Relaxed surfaces of SbI5Sc4 (C2/m)

Miller indices refer to the conventional cell with roughly a = 18.1 Å, b = 4.0 Å, c = 8.5 Å, beta = 103.4°. A slab's termination, or an adsorbate's site, needn't be the most stable one. Unless it was free, the lattice is the bulk crystal's, which may come from another functional.

A (100) slab (10 I, 2 Sb and 8 Sc atoms), relaxed in PBEsol with the first 6 atoms held:
20
Lattice="4.0489 0 0 0 8.3459 0 0 0 29.6856" pbc="T T F"
Sc 2.024 6.472 13.17
I 0 0.221 13.394
I 0 4.336 13.453
I 2.024 6.584 16.233
I 2.024 2.352 16.291
Sc 0 4.447 16.516
I 0 4.369 7.303
I 0 0.12 7.378
Sc 2.024 6.411 7.825
Sc 0 4.526 10.272
I 2.024 2.239 10.39
Sc 0 8.259 10.386
Sb 2.024 6.385 10.496
Sb 0 4.535 19.19
I 0 0.335 19.296
Sc 2.024 2.66 19.299
Sc 2.024 6.394 19.414
Sc 0 4.509 21.86
I 2.024 2.453 22.307
I 2.024 6.551 22.383

A (001) slab (20 I, 4 Sb and 16 Sc atoms), relaxed in PBEsol with the first 18 atoms held:
40
Lattice="8.0978 0 0 2.0245 8.991 0 0 0 31.205" pbc="T T F"
Sc 2.024 8.133 12.157
Sc 6.073 8.133 12.157
I 2.024 5.164 12.922
I 6.073 5.164 12.922
Sc 2.024 2.155 13.355
Sc 6.073 2.155 13.355
I 4.049 8.361 14.251
I 8.098 8.361 14.251
I 4.049 2.679 15.603
I 8.098 2.679 15.603
I 2.024 5.988 16.954
I 6.073 5.988 16.954
Sc 2.024 3.203 17.85
Sc 6.073 3.203 17.85
I 2.024 0.194 18.283
I 6.073 0.194 18.283
Sc 4.049 6.217 19.048
Sc 8.098 6.217 19.048
I 8.096 0.839 7.54
I 2.024 4.176 8.772
I 6.074 4.181 8.775
Sc 1.831 1.412 9.71
Sc 6.266 1.414 9.709
I 4.047 7.397 10.115
I 8.102 7.391 10.124
Sc 4.045 4.435 10.891
Sc 8.101 4.426 10.879
Sb 4.049 1.759 11.409
Sb 8.097 1.811 11.628
Sb 4.049 3.547 19.577
Sb 8.098 3.599 19.796
Sc 4.046 0.933 20.326
Sc 8.101 0.923 20.314
I 2.027 6.952 21.09
I 6.069 6.958 21.082
Sc 2.218 3.946 21.495
Sc 5.881 3.944 21.496
I 2.025 1.182 22.433
I 6.073 1.177 22.43
I 4.051 4.519 23.665

A (401) slab (15 I, 3 Sb and 12 Sc atoms), relaxed in PBEsol with the first 17 atoms held:
30
Lattice="4.0489 0 0 2.0245 20.5837 0 0 0 29.1758" pbc="T T F"
Sc 4.049 3.734 11.85
Sc 2.024 10.723 12.108
I 2.024 5.834 12.807
I 4.049 12.776 12.763
I 2.024 19.477 12.851
Sc 2.024 0.946 13.507
Sc 4.049 7.935 13.765
I 4.049 2.745 14.604
Sb 2.024 9.608 14.588
I 4.049 16.472 14.572
Sc 4.049 11.282 15.411
Sc 2.024 18.271 15.669
I 4.049 20.324 16.324
I 4.049 6.441 16.412
I 2.024 13.382 16.368
Sc 2.024 8.494 17.068
Sc 4.049 15.483 17.326
I 4.049 1.74 7.286
Sc 2.024 3.299 8.699
I 4.049 19.084 9.13
I 4.049 5.309 9.259
Sc 4.049 0.406 9.951
I 4.049 9.027 10.901
Sb 2.024 2.004 11.043
Sb 2.024 17.155 18.086
I 4.049 10.195 18.28
Sc 4.049 18.741 18.923
I 4.049 14.13 20.113
Sc 2.024 16.193 20.557
I 4.049 17.933 21.782

A (20-1) slab (20 I, 4 Sb and 16 Sc atoms), relaxed in PBEsol with the first 14 atoms held:
40
Lattice="8.0978 0 0 2.0245 10.88 0 0 0 28.548" pbc="T T F"
Sc 4.049 9.755 12.393
Sc 8.098 9.755 12.393
Sc 4.049 2.224 12.469
Sc 8.098 2.224 12.469
I 4.049 4.762 14.187
I 8.098 4.762 14.187
I 2.024 8.417 14.274
I 6.073 8.417 14.274
I 2.024 1.192 14.361
I 6.073 1.192 14.361
Sc 2.024 3.73 16.079
Sc 6.073 3.73 16.079
Sc 4.049 7.079 16.155
Sc 8.098 7.079 16.155
I 4.056 9.52 7.442
I 8.09 9.514 7.445
I 4.049 2.25 7.488
Sc 2.229 0.964 9.338
Sc 5.869 0.963 9.337
Sc 2.027 8.733 9.394
Sc 6.07 8.741 9.408
Sb 8.098 0.096 10.829
I 2.031 3.558 10.815
I 6.067 3.559 10.814
I 4.043 7.2 10.83
I 8.103 7.199 10.826
Sb 6.073 10.854 11.036
Sb 2.024 5.98 17.512
I 4.042 2.396 17.733
I 8.104 2.395 17.734
Sb 6.073 5.858 17.719
I 4.055 9.634 17.718
I 8.093 9.635 17.722
Sc 2.028 8.093 19.14
Sc 3.844 4.99 19.21
Sc 8.302 4.991 19.211
Sc 6.071 8.101 19.154
I 2.024 3.704 21.06
I 4.042 7.314 21.106
I 8.106 7.32 21.103
